Relaxed surfaces of In5Te6 (C2/m)

Miller indices refer to the conventional cell with roughly a = 7.5 Å, b = 13.0 Å, c = 7.6 Å, beta = 109.5°. A slab's termination, or an adsorbate's site, needn't be the most stable one. Unless it was free, the lattice is the bulk crystal's, which may come from another functional.

A (20-1) slab (15 In and 18 Te atoms), relaxed in r2SCAN+rVV10 with the first 14 atoms held:
33
Lattice="9.5824 0 0 -0.9658 9.5336 0 0 0 25.3352" pbc="T T F"
Te 4.808 1.47 10.844
Te 7.639 4.602 10.844
Te 0.891 7.855 10.83
In 0.957 4.976 11.746
In 3.763 8.08 11.746
Te 0.877 2.052 12.647
Te 6.663 8.454 12.647
Te 3.828 5.2 12.661
In 3.703 2.251 13.576
In 6.75 5.623 13.576
In -0.048 8.704 13.576
Te 6.624 2.674 14.491
Te -0.007 5.822 14.505
Te 2.824 8.954 14.505
Te 6.033 3.208 7.176
Te 9.109 0.428 8.434
In 6.216 0.63 8.427
In 8.616 3.286 8.427
Te 1.864 3.987 8.887
Te 4.838 7.277 8.887
In 4.76 4.359 9.794
In 1.904 1.299 10.062
In 7.516 7.508 10.062
In -0.185 3.004 15.821
In 5.609 9.415 15.821
Te 2.756 3.451 16.271
Te 5.461 6.444 16.271
Te -0.945 9.515 16.683
In 2.878 0.72 16.953
In 8.191 6.598 16.953
In 5.722 3.489 17.108
Te 5.338 0.856 18.374
Te 8.303 4.136 18.374
